Relaxed surfaces of Y3Ga5O12 (Ia-3d)

Miller indices refer to the conventional cell with roughly a = 12.3 Å. A slab's termination, or an adsorbate's site, needn't be the most stable one. Unless it was free, the lattice is the bulk crystal's, which may come from another functional.

A (100) slab with Ga5YO10 beyond the crystal's formula (Ga80O190Y46, net moment 2 μB), relaxed in r2SCAN:
316
Lattice="17.3695 0 0 0 17.3695 0 0 0 27.5821" pbc="T T F"
O 8.582 8.77 7.736
Y 2.2 2.076 7.819
O 13.051 4.659 7.766
O 9.1 0.048 7.871
O 0.328 8.784 7.928
O 3.812 12.895 7.921
O 0.431 0.868 7.956
O 3.889 3.534 7.998
Ga 14.199 6.049 8.01
Ga 6.939 8.028 8.172
O 14.594 1.101 8.548
O 7.119 3.285 8.526
O 5.235 7.445 8.506
O 0.983 5.728 8.589
O 11.93 7.065 8.585
O 6.403 10.007 8.598
O 3.222 15.931 8.606
O 14.524 7.669 8.685
O 15.624 11.948 8.681
O 9.922 14.48 8.668
O 15.544 5.101 8.832
O 7.754 6.413 8.89
O 16.743 14.777 8.918
O 13.714 15.684 8.9
Ga 0.913 7.545 9.032
Ga 8.194 10.107 9.039
O 6.947 13.356 9.033
O 6.137 16.625 8.972
Ga 16.344 1.084 9.06
Ga 5.374 3.285 9.091
Ga 11.869 5.305 9.11
Y 5.27 11.909 9.117
O 12.082 12.037 9.051
Ga 3.29 14.133 9.106
Y 9.803 7.561 9.227
Y 16.404 9.885 9.185
Ga 9.761 16.281 9.154
Ga 13.154 0.054 9.334
Y 7.558 1.027 9.256
Y 14.08 3.135 9.3
Ga 8.552 4.142 9.34
Y 3.058 5.266 9.275
O 9.326 11.507 9.304
Ga 8.719 13.257 9.277
Y 12.104 14.276 9.278
Y 1.056 16.184 9.267
Ga 17.255 4.433 9.386
Ga 12.903 8.532 9.41
Ga 4.179 8.662 9.403
Ga 13.914 11.815 9.39
Ga 17.158 13.02 9.358
Ga 4.423 17.181 9.384
O 2.743 0.897 9.48
O 12.302 1.79 9.531
O 1.605 3.406 9.455
O 10.099 5.231 9.516
O 3.578 10.358 9.518
O 9.384 2.47 9.57
O 11.22 9.327 9.583
O 0.688 11.368 9.553
O 2.72 7.498 9.723
O 5.357 1.594 9.845
O 16.31 2.82 9.814
O 14.082 10.012 9.86
O 1.627 14.058 9.922
O 11.441 16.473 9.857
O 5.023 4.678 10.321
Ga 10.997 10.981 10.348
O 13.154 5.018 10.42
O 8.126 8.743 10.367
O 4.582 13.778 10.439
O 8.474 16.584 10.446
O 16.687 17.198 10.376
O 17.058 7.893 10.456
O 13.871 13.341 10.469
Y 15.227 15.233 10.517
Ga 10.85 2.118 10.594
Ga 2.131 10.885 10.555
Y 6.506 15.104 10.571
Ga 2.164 2.132 10.74
Y 6.486 6.479 10.681
Y 15.219 6.566 10.793
O 7.926 4.588 11.077
O 17.072 5.076 11.148
O 5.055 8.37 11.08
O 8.49 13.685 11.121
O 13.801 17.157 11.119
O 13.291 7.85 11.164
O 16.616 13.293 11.169
O 4.58 16.607 11.165
O 2.74 5.355 11.55
O 5.528 11.468 11.501
O 11.467 14.111 11.5
O 7.595 1.511 11.59
O 14.115 2.813 11.623
O 10.231 7.509 11.583
O 16.284 10.219 11.618
O 1.552 16.337 11.572
O 1.766 9.5 11.826
O 12.216 11.278 11.816
O 10.47 0.845 11.909
O 0.812 1.796 11.908
O 3.505 2.589 11.889
O 11.208 3.52 11.851
O 9.587 10.581 11.872
O 2.597 12.135 11.868
Ga 4.35 4.337 12.23
Ga 12.983 4.33 12.243
Ga 0 8.706 12.236
Ga 8.753 8.818 12.176
Ga 5.452 9.781 12.243
Ga 4.349 13.033 12.213
Ga 13.039 13.066 12.202
Y 1.099 14.083 12.235
Ga 8.696 17.324 12.236
Ga 17.347 17.36 12.24
Y 5.446 1.03 12.26
Ga 14.123 1.099 12.332
Ga 7.605 3.205 12.279
Y 16.263 3.253 12.333
Ga 1.07 5.434 12.334
Y 9.75 5.398 12.307
Y 3.235 7.606 12.294
Ga 11.906 7.584 12.347
Y 14.091 9.759 12.275
Ga 16.29 11.922 12.321
Ga 9.809 14.128 12.316
Ga 3.229 16.255 12.344
Y 11.957 16.315 12.261
Y 7.61 11.989 12.426
O 7.824 6.946 12.485
O 14.765 5.192 12.619
O 5.125 6.088 12.605
O 6.125 13.831 12.635
O 13.818 14.84 12.6
O 16.546 15.632 12.57
O 6.912 16.53 12.584
O 15.598 7.861 12.655
O 5.874 3.283 12.906
O 7.158 9.765 12.948
O 14.55 11.946 12.939
O 15.844 1.093 12.978
O 11.955 5.858 13.004
O 1.076 7.148 12.97
O 3.266 14.541 12.973
O 9.783 15.84 12.96
O 3.596 0.266 13.511
O 12.778 0.737 13.519
O 8.92 3.595 13.501
O 0.73 4.088 13.522
O 12.284 8.935 13.531
O 4.098 9.395 13.462
O 0.26 12.265 13.533
O 9.441 12.835 13.572
Ga 6.535 6.524 13.736
Y 10.856 2.144 13.791
Y 2.171 2.152 13.791
Ga 15.177 6.524 13.846
Y 2.171 10.862 13.791
Y 10.856 10.924 13.791
Ga 6.516 15.209 13.817
Ga 15.196 15.209 13.765
O 4.082 12.265 14.049
O 12.271 12.835 14.01
O 0.747 0.266 14.071
O 8.934 0.737 14.063
O 12.792 3.595 14.081
O 3.613 4.088 14.06
O 9.428 8.935 14.051
O 0.244 9.395 14.12
O 5.867 1.093 14.604
O 9.757 5.858 14.578
O 3.266 7.148 14.612
O 14.554 9.765 14.634
O 7.162 11.946 14.643
O 1.077 14.541 14.609
O 11.929 15.84 14.622
O 15.838 3.283 14.676
O 6.114 7.861 14.927
O 15.586 13.831 14.947
O 6.947 5.192 14.963
O 16.586 6.088 14.977
O 7.894 14.84 14.982
O 5.166 15.632 15.012
O 14.8 16.53 14.998
O 13.887 6.946 15.097
Y 5.449 3.253 15.249
Ga 3.273 5.434 15.248
Ga 9.805 7.584 15.235
Y 14.102 11.989 15.156
Ga 1.113 16.255 15.238
Y 16.266 1.03 15.322
Ga 7.589 1.099 15.25
Ga 14.107 3.205 15.303
Ga 8.729 4.33 15.339
Y 11.962 5.398 15.275
Y 1.108 7.606 15.289
Ga 4.342 8.706 15.346
Y 7.621 9.759 15.308
Ga 16.259 9.781 15.339
Ga 5.422 11.922 15.261
Y 3.243 14.083 15.347
Ga 11.903 14.128 15.266
Y 9.755 16.315 15.321
Ga 13.015 17.324 15.346
Ga 4.365 17.36 15.343
Ga 17.362 4.337 15.352
Ga 12.959 8.818 15.406
Ga 17.363 13.033 15.369
Ga 8.673 13.066 15.38
O 11.242 0.845 15.673
O 3.53 1.796 15.674
O 0.838 2.589 15.693
O 10.504 3.52 15.731
O 12.125 10.581 15.71
O 1.745 12.135 15.714
O 2.577 9.5 15.756
O 9.495 11.278 15.766
O 14.117 1.511 15.992
O 7.597 2.813 15.959
O 1.602 5.355 16.032
O 11.481 7.509 15.999
O 5.428 10.219 15.964
O 2.79 16.337 16.01
O 16.184 11.468 16.081
O 10.245 14.111 16.082
O 4.639 5.076 16.435
O 8.421 7.85 16.418
O 5.096 13.293 16.413
O 17.132 16.607 16.417
O 13.786 4.588 16.505
O 16.657 8.37 16.503
O 13.222 13.685 16.461
O 7.911 17.157 16.463
Ga 2.178 2.132 16.842
Y 6.493 6.566 16.789
Y 15.225 6.479 16.901
Ga 10.862 2.118 16.988
Ga 2.212 10.885 17.027
Y 15.206 15.104 17.011
O 4.654 7.893 17.126
O 7.841 13.341 17.113
O 17.13 13.778 17.143
Y 6.485 15.233 17.065
O 13.238 16.584 17.136
O 8.557 5.018 17.162
O 13.586 8.743 17.216
Ga 10.715 10.981 17.234
O 5.025 17.198 17.207
O 16.689 4.678 17.261
O 16.355 1.594 17.737
O 7.63 10.012 17.722
O 2.715 14.058 17.66
O 10.271 16.473 17.725
O 5.402 2.82 17.768
O 1.622 7.498 17.859
O 12.327 2.47 18.012
O 10.491 9.327 17.999
O 3.654 11.368 18.029
O 1.599 0.897 18.102
O 9.41 1.79 18.051
O 2.737 3.406 18.127
O 11.613 5.231 18.066
O 0.764 10.358 18.064
Ga 8.558 0.054 18.248
Ga 13.16 4.142 18.242
Ga 4.457 4.433 18.196
Ga 8.808 8.532 18.172
Ga 0.164 8.662 18.179
Ga 7.798 11.815 18.192
Ga 4.554 13.02 18.224
Ga 17.289 17.181 18.198
Y 14.154 1.027 18.326
Y 7.632 3.135 18.282
Y 1.285 5.266 18.307
O 12.386 11.507 18.278
Ga 12.993 13.257 18.305
Y 9.607 14.276 18.305
Y 3.286 16.184 18.315
Y 11.909 7.561 18.355
Y 5.308 9.885 18.397
Ga 11.951 16.281 18.429
Ga 5.368 1.084 18.523
Ga 16.338 3.285 18.492
Ga 9.843 5.305 18.472
Ga 3.43 7.545 18.55
Ga 13.517 10.107 18.543
Y 16.442 11.909 18.465
O 9.63 12.037 18.531
O 14.765 13.356 18.55
Ga 1.052 14.133 18.476
O 15.575 16.625 18.61
O 13.958 6.413 18.692
O 4.968 14.777 18.664
O 7.998 15.684 18.682
O 6.168 5.101 18.751
O 7.188 7.669 18.897
O 6.088 11.948 18.901
O 11.79 14.48 18.914
O 7.118 1.101 19.034
O 3.359 5.728 18.993
O 9.782 7.065 18.997
O 15.309 10.007 18.984
O 1.121 15.931 18.976
O 14.593 3.285 19.057
O 16.477 7.445 19.076
Ga 14.773 8.028 19.41
O 3.911 0.868 19.626
O 0.454 3.534 19.584
Ga 7.513 6.049 19.572
O 12.612 0.048 19.711
O 4.014 8.784 19.654
O 0.53 12.895 19.662
Y 2.142 2.076 19.763
O 8.661 4.659 19.817
O 13.129 8.77 19.846

A (100) slab with Ga7YO14 beyond the crystal's formula (Ga82O194Y46), relaxed in r2SCAN:
322
Lattice="17.3695 0 0 0 17.3695 0 0 0 28.1946" pbc="T T F"
O 16.606 17.088 7.716
O 8.76 3.932 8.086
O 0.36 4.313 8.077
O 12.619 8.764 8.081
Y 15.396 15.439 8.055
Ga 1.69 3.089 8.244
O 4.8 8.515 8.183
O 8.583 13.39 8.227
O 4.492 16.991 8.21
Ga 9.949 2.57 8.32
Ga 11.304 10.001 8.29
O 16.563 13.501 8.268
O 13.698 16.964 8.333
O 7.705 1.506 8.867
O 3.324 2.841 8.936
O 14.064 2.792 8.853
O 2.79 5.494 8.865
O 10.192 7.561 8.89
O 16.255 10.276 8.857
O 5.4 11.529 8.89
O 11.577 14.077 8.931
O 10.317 0.931 8.971
O 9.686 10.219 9.003
O 1.523 16.248 8.954
O 0.766 1.806 9.138
O 12.275 11.292 9.118
O 11.274 3.546 9.153
O 1.702 9.337 9.224
O 2.589 12.44 9.231
Ga 5.423 9.752 9.332
Ga 16.268 12.05 9.344
Ga 0.033 0.015 9.395
Ga 14.074 1.034 9.397
Ga 7.567 3.262 9.424
Ga 11.95 7.61 9.437
Ga 9.78 14.037 9.377
Ga 3.292 16.359 9.372
Y 5.547 0.94 9.48
Ga 1.054 5.444 9.453
Y 3.277 7.652 9.456
Y 7.489 12.064 9.508
Y 16.184 3.246 9.583
Ga 13.117 4.227 9.635
Ga 4.218 4.468 9.623
Y 9.773 5.474 9.585
Ga 17.285 8.836 9.622
Y 14.205 9.78 9.604
Y 1.083 14.135 9.55
Y 12.047 16.168 9.588
Ga 8.669 0.037 9.673
Ga 8.739 8.572 9.66
Ga 4.361 12.946 9.655
Ga 12.934 13.016 9.702
O 5.803 3.326 9.841
O 14.833 5.069 9.828
O 15.543 7.979 9.823
O 13.906 14.694 9.786
O 12.083 5.863 9.936
O 5.063 6.115 9.889
O 7.962 6.837 9.869
O 7.219 9.706 9.949
O 6.066 13.762 9.908
O 6.978 16.635 9.923
O 16.533 15.642 9.961
O 9.769 15.847 9.986
O 0.843 7.116 10.087
O 14.541 11.999 10.119
O 15.776 1.076 10.171
O 3.375 14.653 10.152
O 3.643 0.314 10.721
O 12.746 0.712 10.721
O 8.846 3.63 10.731
O 0.701 4.133 10.726
O 12.298 8.885 10.739
O 4.168 9.425 10.71
O 0.174 12.317 10.678
Y 2.177 10.863 10.801
O 9.444 12.76 10.762
Ga 6.5 6.508 10.909
Ga 15.203 6.523 10.883
Ga 6.515 15.191 10.92
Y 2.181 2.086 11.027
Y 10.953 2.134 11.078
Y 10.801 10.901 11.116
Ga 15.184 15.141 11.057
O 0.725 0.279 11.319
O 9.023 0.743 11.423
O 12.775 3.614 11.417
O 3.613 4.044 11.396
O 9.418 8.947 11.423
O 0.214 9.439 11.418
O 4.085 12.27 11.437
O 12.275 12.746 11.459
O 5.92 1.132 11.875
O 15.825 3.257 11.909
O 9.823 5.88 11.886
O 3.223 7.13 11.853
O 14.545 9.77 11.918
O 7.152 11.913 11.907
O 1.079 14.564 11.864
O 11.961 15.79 11.895
O 6.888 5.156 12.188
O 16.508 6.126 12.186
O 13.845 6.878 12.165
O 6.146 7.851 12.181
O 7.874 14.811 12.179
O 5.206 15.622 12.2
O 14.757 16.508 12.229
O 15.56 13.805 12.251
Y 16.275 1.047 12.514
Ga 17.364 4.361 12.529
Y 1.069 7.612 12.518
Ga 4.345 8.692 12.494
Ga 0.004 12.989 12.511
Y 3.273 14.114 12.526
Ga 1.096 16.291 12.508
Ga 4.362 17.366 12.525
Ga 7.616 1.095 12.591
Ga 14.133 3.24 12.628
Y 5.422 3.261 12.608
Ga 8.668 4.344 12.551
Ga 3.247 5.439 12.569
Y 11.976 5.437 12.64
Ga 9.776 7.585 12.631
Ga 13.011 8.656 12.564
Y 7.583 9.75 12.6
Ga 16.256 9.763 12.62
Ga 5.442 11.925 12.611
Y 14.108 11.933 12.624
Ga 8.672 13.031 12.561
Y 9.761 16.259 12.631
Ga 13.029 17.359 12.599
Ga 11.922 14.106 12.665
O 2.566 9.484 12.838
O 1.753 12.199 12.844
O 11.276 0.805 12.941
O 3.54 1.773 12.923
O 0.835 2.564 12.876
O 10.462 3.495 12.883
O 12.169 10.434 12.931
O 9.513 11.253 12.969
O 2.803 16.316 13.222
O 14.09 1.52 13.262
O 7.626 2.809 13.274
O 1.531 5.4 13.251
O 11.492 7.603 13.286
O 5.414 10.204 13.274
O 16.296 11.477 13.272
O 10.21 14.099 13.298
O 13.76 4.579 13.826
O 4.564 5.074 13.811
O 8.439 7.937 13.832
O 16.63 8.417 13.817
O 5.087 13.287 13.804
O 13.271 13.748 13.839
O 17.133 16.63 13.751
O 7.962 17.129 13.804
Ga 2.172 10.839 14.004
Ga 2.17 2.172 14.079
Ga 10.858 2.172 14.116
Y 6.514 6.524 14.097
Y 15.198 6.518 14.097
Y 6.514 15.191 14.097
Y 15.198 15.182 14.097
Ga 10.855 10.839 14.191
O 16.636 4.579 14.369
O 8.463 5.074 14.384
O 4.588 7.937 14.362
O 13.766 8.417 14.377
O 7.941 13.287 14.391
O 17.126 13.748 14.356
O 13.264 16.63 14.444
O 5.065 17.129 14.39
O 16.306 1.52 14.933
O 5.402 2.809 14.92
O 11.497 5.4 14.944
O 1.535 7.603 14.908
O 7.613 10.204 14.92
O 14.1 11.477 14.923
O 2.817 14.099 14.896
O 10.224 16.316 14.972
O 3.514 11.253 15.225
O 1.751 0.805 15.254
O 9.488 1.773 15.272
O 12.193 2.564 15.319
O 2.565 3.495 15.311
O 0.858 10.434 15.264
O 10.461 9.484 15.356
O 11.274 12.199 15.35
Ga 1.105 14.106 15.529
Ga 5.411 1.095 15.603
Ga 16.264 3.24 15.567
Y 7.605 3.261 15.587
Ga 4.359 4.344 15.643
Y 1.051 5.437 15.554
Ga 9.78 5.439 15.626
Ga 3.251 7.585 15.564
Ga 0.016 8.656 15.631
Y 5.444 9.75 15.595
Ga 14.141 9.763 15.574
Ga 7.585 11.925 15.584
Y 16.288 11.933 15.571
Ga 4.355 13.031 15.634
Y 3.266 16.259 15.563
Ga -0.002 17.359 15.596
Y 14.122 1.047 15.68
Ga 13.033 4.361 15.666
Y 11.959 7.612 15.676
Ga 8.682 8.692 15.701
Ga 13.023 12.989 15.684
Y 9.754 14.114 15.668
Ga 11.931 16.291 15.687
Ga 8.665 17.366 15.67
O 14.836 13.805 15.944
O 6.139 5.156 16.006
O 13.889 6.126 16.008
O 16.552 6.878 16.029
O 6.882 7.851 16.014
O 5.153 14.811 16.015
O 7.821 15.622 15.994
O 15.64 16.508 15.966
O 7.107 1.132 16.32
O 14.572 3.257 16.286
O 3.204 5.88 16.308
O 9.804 7.13 16.342
O 15.851 9.77 16.277
O 5.876 11.913 16.288
O 11.948 14.564 16.33
O 1.066 15.79 16.3
O 0.752 12.746 16.736
O 4.004 0.743 16.771
O 0.253 3.614 16.778
O 9.414 4.044 16.799
O 3.609 8.947 16.772
O 12.813 9.439 16.777
O 8.942 12.27 16.757
O 12.302 0.279 16.876
Y 2.075 2.134 17.117
Y 2.226 10.901 17.078
Ga 15.213 15.141 17.138
Y 10.846 2.086 17.168
Ga 6.527 6.508 17.286
Ga 15.193 6.523 17.311
Ga 6.512 15.191 17.275
Y 10.851 10.863 17.393
O 3.583 12.76 17.433
O 9.384 0.314 17.474
O 0.281 0.712 17.474
O 4.181 3.63 17.464
O 12.326 4.133 17.468
O 0.729 8.885 17.456
O 8.859 9.425 17.484
O 12.853 12.317 17.517
O 14.62 1.076 18.024
O 9.652 14.653 18.043
O 12.184 7.116 18.108
O 15.856 11.999 18.076
O 5.808 9.706 18.246
O 13.864 15.642 18.234
O 3.258 15.847 18.209
O 0.944 5.863 18.258
O 7.964 6.115 18.305
O 5.065 6.837 18.326
O 6.961 13.762 18.287
O 6.049 16.635 18.272
O 7.224 3.326 18.354
O 15.564 5.069 18.367
O 14.854 7.979 18.372
O 16.491 14.694 18.408
Ga 4.358 0.037 18.521
Ga 4.288 8.572 18.534
Ga 8.666 12.946 18.54
Ga 0.093 13.016 18.492
Y 14.212 3.246 18.612
Ga 17.28 4.227 18.559
Ga 8.809 4.468 18.571
Y 3.254 5.474 18.61
Ga 13.112 8.836 18.572
Y 16.191 9.78 18.59
Y 11.944 14.135 18.644
Y 0.98 16.168 18.607
Y 7.48 0.94 18.715
Ga 11.973 5.444 18.742
Y 9.75 7.652 18.738
Y 5.538 12.064 18.687
Ga 12.994 0.015 18.799
Ga 16.322 1.034 18.798
Ga 5.46 3.262 18.77
Ga 1.077 7.61 18.757
Ga 3.247 14.037 18.817
Ga 9.735 16.359 18.823
Ga 7.605 9.752 18.863
Ga 14.129 12.05 18.851
O 1.753 3.546 19.041
O 11.325 9.337 18.971
O 10.439 12.44 18.964
O 12.261 1.806 19.056
O 0.753 11.292 19.076
O 2.71 0.931 19.223
O 3.341 10.219 19.191
O 11.504 16.248 19.241
O 5.322 1.506 19.328
O 9.703 2.841 19.259
O 16.332 2.792 19.341
O 10.237 5.494 19.33
O 2.835 7.561 19.305
O 14.141 10.276 19.337
O 7.627 11.529 19.304
O 1.45 14.077 19.263
Ga 3.078 2.57 19.874
Ga 1.723 10.001 19.905
O 13.833 13.501 19.927
O 16.699 16.964 19.862
Ga 11.337 3.089 19.95
O 8.227 8.515 20.011
O 4.444 13.39 19.968
O 8.535 16.991 19.985
O 4.267 3.932 20.109
O 12.667 4.313 20.118
O 0.408 8.764 20.113
Y 15.001 15.439 20.139
O 13.791 17.088 20.478

A (100) slab with Ga7YO14 beyond the crystal's formula (Ga82O194Y46, net moment 4 μB), relaxed in r2SCAN:
322
Lattice="17.3695 0 0 0 17.3695 0 0 0 28.1946" pbc="T T F"
O 16.681 17.095 7.659
O 8.733 3.973 8.087
O 0.347 4.303 8.08
O 12.632 8.748 8.082
Y 15.381 15.346 8.098
Ga 1.672 3.071 8.236
O 4.89 8.5 8.165
O 8.584 13.395 8.239
O 4.47 17.063 8.208
Ga 11.315 9.981 8.298
O 16.536 13.484 8.262
O 13.771 16.946 8.325
Ga 9.809 2.494 8.368
O 7.838 1.568 8.843
O 14.055 2.779 8.847
O 3.299 2.88 8.94
O 2.778 5.529 8.866
O 10.202 7.545 8.888
O 16.263 10.263 8.863
O 5.385 11.52 8.876
O 11.6 14.078 8.933
O 1.484 16.256 8.906
O 10.356 0.861 8.975
O 9.697 10.197 9.009
O 0.758 1.791 9.135
O 12.279 11.278 9.123
O 11.206 3.491 9.169
O 1.717 9.324 9.235
O 2.577 12.45 9.231
Ga 3.277 16.4 9.348
Y 5.561 0.93 9.44
Ga 14.074 1.027 9.401
Ga 7.534 3.326 9.417
Ga 11.958 7.589 9.432
Ga 5.456 9.792 9.416
Ga 16.272 12.033 9.351
Ga 9.792 14.015 9.366
Ga 0.053 0.016 9.475
Ga 1.044 5.423 9.462
Y 3.173 7.654 9.54
Y 7.483 12.126 9.487
Y 16.175 3.251 9.591
Ga 13.092 4.202 9.625
Ga 4.213 4.508 9.605
Y 9.773 5.454 9.566
Ga 17.312 8.827 9.63
Y 14.216 9.76 9.609
Y 1.145 14.115 9.552
Y 12.039 16.17 9.58
Ga 8.709 0.011 9.688
Ga 8.759 8.566 9.667
Ga 4.327 12.968 9.652
Ga 12.935 12.998 9.705
O 5.775 3.342 9.789
O 14.821 5.052 9.831
O 5.067 6.179 9.832
O 15.562 7.964 9.826
O 13.928 14.679 9.778
O 12.08 5.833 9.909
O 7.96 6.844 9.866
O 6.025 13.776 9.917
O 16.515 15.665 9.935
O 7.011 16.656 9.908
O 7.234 9.705 9.974
O 9.794 15.818 10.031
O 15.793 1.063 10.141
O 0.852 7.083 10.121
O 14.543 11.987 10.123
O 3.357 14.724 10.178
O 3.642 0.353 10.715
O 12.76 0.7 10.717
O 8.81 3.644 10.735
O 0.701 4.11 10.731
O 12.303 8.862 10.737
O 4.177 9.394 10.696
O 0.176 12.324 10.672
Y 2.163 10.883 10.755
O 9.457 12.751 10.775
Ga 6.492 6.525 10.903
Ga 15.202 6.51 10.882
Ga 6.514 15.208 10.903
Y 2.201 2.11 11.029
Y 10.956 2.125 11.069
Y 10.792 10.901 11.121
Ga 15.188 15.145 11.066
O 0.731 0.278 11.336
O 9.033 0.751 11.427
O 12.774 3.6 11.412
O 3.632 4.075 11.386
O 9.425 8.948 11.43
O 0.208 9.436 11.427
O 4.082 12.264 11.435
O 12.281 12.742 11.462
O 5.925 1.152 11.864
O 15.823 3.242 11.907
O 9.825 5.881 11.882
O 3.218 7.13 11.857
O 14.542 9.762 11.921
O 7.154 11.926 11.914
O 1.069 14.569 11.862
O 11.981 15.784 11.887
O 6.868 5.166 12.178
O 16.5 6.107 12.193
O 13.84 6.866 12.161
O 6.139 7.859 12.182
O 15.564 13.806 12.246
O 7.871 14.819 12.172
O 5.222 15.652 12.198
O 14.771 16.513 12.229
Ga 4.367 0.013 12.512
Y 16.283 1.05 12.537
Ga 8.662 4.352 12.543
Ga 17.364 4.353 12.535
Y 1.056 7.612 12.53
Ga 4.347 8.702 12.511
Ga 0.009 12.988 12.511
Y 3.286 14.132 12.501
Ga 1.104 16.285 12.526
Ga 7.619 1.104 12.586
Ga 14.13 3.234 12.623
Y 5.422 3.265 12.616
Ga 3.246 5.441 12.583
Y 11.972 5.428 12.635
Ga 9.777 7.582 12.63
Ga 13.009 8.649 12.561
Y 7.592 9.77 12.602
Ga 16.252 9.759 12.624
Ga 5.442 11.943 12.608
Y 14.104 11.924 12.627
Ga 8.674 13.04 12.562
Y 9.757 16.254 12.627
Ga 13.03 17.348 12.596
Ga 11.922 14.103 12.665
O 2.573 9.48 12.828
O 1.749 12.204 12.84
O 11.286 0.798 12.941
O 3.54 1.795 12.926
O 0.833 2.559 12.885
O 10.461 3.492 12.872
O 12.165 10.426 12.937
O 9.511 11.251 12.982
O 2.81 16.327 13.221
O 14.094 1.514 13.262
O 7.624 2.819 13.275
O 1.529 5.393 13.255
O 11.492 7.595 13.289
O 5.417 10.214 13.266
O 16.292 11.476 13.269
O 10.214 14.106 13.303
O 13.759 4.569 13.821
O 4.563 5.084 13.824
O 8.439 7.941 13.83
O 16.625 8.41 13.821
O 5.083 13.306 13.799
O 13.276 13.747 13.837
O 17.132 16.624 13.757
O 7.967 17.144 13.804
Ga 2.174 10.84 13.989
Ga 2.17 2.171 14.089
Ga 10.857 2.171 14.105
Y 6.514 6.533 14.097
Y 15.198 6.51 14.097
Y 6.514 15.207 14.097
Y 15.198 15.171 14.097
Ga 10.854 10.84 14.205
O 16.637 4.569 14.373
O 8.464 5.084 14.371
O 4.588 7.941 14.365
O 13.772 8.41 14.373
O 7.944 13.306 14.396
O 17.121 13.747 14.358
O 13.265 16.624 14.438
O 5.06 17.144 14.391
O 16.302 1.514 14.932
O 5.404 2.819 14.92
O 11.498 5.393 14.939
O 1.535 7.595 14.905
O 7.61 10.214 14.929
O 14.104 11.476 14.925
O 2.813 14.106 14.891
O 10.217 16.327 14.974
O 3.516 11.251 15.212
O 1.741 0.798 15.254
O 9.487 1.795 15.269
O 12.194 2.559 15.31
O 2.566 3.492 15.323
O 0.862 10.426 15.258
O 10.455 9.48 15.366
O 11.278 12.204 15.355
Ga 1.105 14.103 15.529
Ga 5.408 1.104 15.609
Ga 16.267 3.234 15.572
Y 7.606 3.265 15.578
Y 1.055 5.428 15.56
Ga 9.781 5.441 15.612
Ga 3.25 7.582 15.565
Ga 0.018 8.649 15.633
Y 5.435 9.77 15.593
Ga 14.145 9.759 15.57
Ga 7.585 11.943 15.586
Y 16.293 11.924 15.568
Ga 4.353 13.04 15.633
Y 3.27 16.254 15.567
Ga 17.366 17.348 15.599
Ga 8.66 0.013 15.683
Y 14.114 1.05 15.657
Ga 4.365 4.352 15.652
Ga 13.033 4.353 15.66
Y 11.971 7.612 15.664
Ga 8.681 8.702 15.684
Ga 13.018 12.988 15.683
Y 9.741 14.132 15.693
Ga 11.923 16.285 15.669
O 14.833 13.806 15.949
O 6.16 5.166 16.017
O 13.897 6.107 16.002
O 16.557 6.866 16.034
O 6.888 7.859 16.012
O 5.156 14.819 16.023
O 7.805 15.652 15.997
O 15.626 16.513 15.966
O 7.102 1.152 16.33
O 14.573 3.242 16.288
O 3.202 5.881 16.313
O 9.809 7.13 16.337
O 15.855 9.762 16.274
O 5.874 11.926 16.281
O 11.958 14.569 16.332
O 1.046 15.784 16.308
O 0.746 12.742 16.733
O 3.994 0.751 16.767
O 0.253 3.6 16.783
O 9.395 4.075 16.809
O 3.603 8.948 16.765
O 12.819 9.436 16.768
O 8.945 12.264 16.76
O 12.296 0.278 16.859
Y 2.071 2.125 17.125
Y 2.235 10.901 17.073
Ga 15.209 15.145 17.129
Y 10.826 2.11 17.165
Ga 6.535 6.525 17.292
Ga 15.195 6.51 17.312
Ga 6.513 15.208 17.292
Y 10.864 10.883 17.44
O 3.57 12.751 17.419
O 9.385 0.353 17.479
O 0.267 0.7 17.477
O 4.217 3.644 17.459
O 12.326 4.11 17.463
O 0.724 8.862 17.458
O 8.85 9.394 17.499
O 12.851 12.324 17.522
O 9.67 14.724 18.016
O 14.604 1.063 18.054
O 12.175 7.083 18.073
O 15.853 11.987 18.072
O 5.793 9.705 18.221
O 3.234 15.818 18.164
O 0.947 5.833 18.285
O 5.067 6.844 18.328
O 7.002 13.776 18.278
O 13.882 15.665 18.259
O 6.016 16.656 18.287
O 7.252 3.342 18.405
O 15.576 5.052 18.364
O 7.96 6.179 18.363
O 14.835 7.964 18.369
O 16.469 14.679 18.416
Ga 4.318 0.011 18.507
Ga 4.268 8.566 18.528
Ga 0.092 12.998 18.489
Ga 8.701 12.968 18.542
Y 14.221 3.251 18.603
Ga 17.305 4.202 18.57
Ga 8.814 4.508 18.59
Y 3.254 5.454 18.628
Ga 13.085 8.827 18.565
Y 16.181 9.76 18.586
Y 11.882 14.115 18.643
Y 0.988 16.17 18.614
Ga 12.974 0.016 18.719
Ga 11.983 5.423 18.733
Y 9.854 7.654 18.654
Y 5.544 12.126 18.708
Y 7.466 0.93 18.755
Ga 16.323 1.027 18.793
Ga 5.493 3.326 18.778
Ga 1.069 7.589 18.763
Ga 7.571 9.792 18.779
Ga 14.125 12.033 18.843
Ga 3.235 14.015 18.829
Ga 9.75 16.4 18.846
O 1.821 3.491 19.025
O 11.31 9.324 18.959
O 10.45 12.45 18.964
O 12.269 1.791 19.06
O 0.748 11.278 19.071
O 2.671 0.861 19.219
O 3.33 10.197 19.186
O 16.341 2.779 19.347
O 9.729 2.88 19.255
O 10.25 5.529 19.328
O 2.826 7.545 19.306
O 14.134 10.263 19.331
O 7.642 11.52 19.319
O 1.427 14.078 19.262
O 11.543 16.256 19.289
O 5.189 1.568 19.351
Ga 3.218 2.494 19.826
Ga 1.713 9.981 19.897
O 13.861 13.484 19.933
O 16.625 16.946 19.869
Ga 11.355 3.071 19.959
O 8.137 8.5 20.03
O 4.443 13.395 19.955
O 8.557 17.063 19.987
O 4.294 3.973 20.108
O 12.68 4.303 20.114
O 0.395 8.748 20.113
Y 15.016 15.346 20.097
O 13.715 17.095 20.535
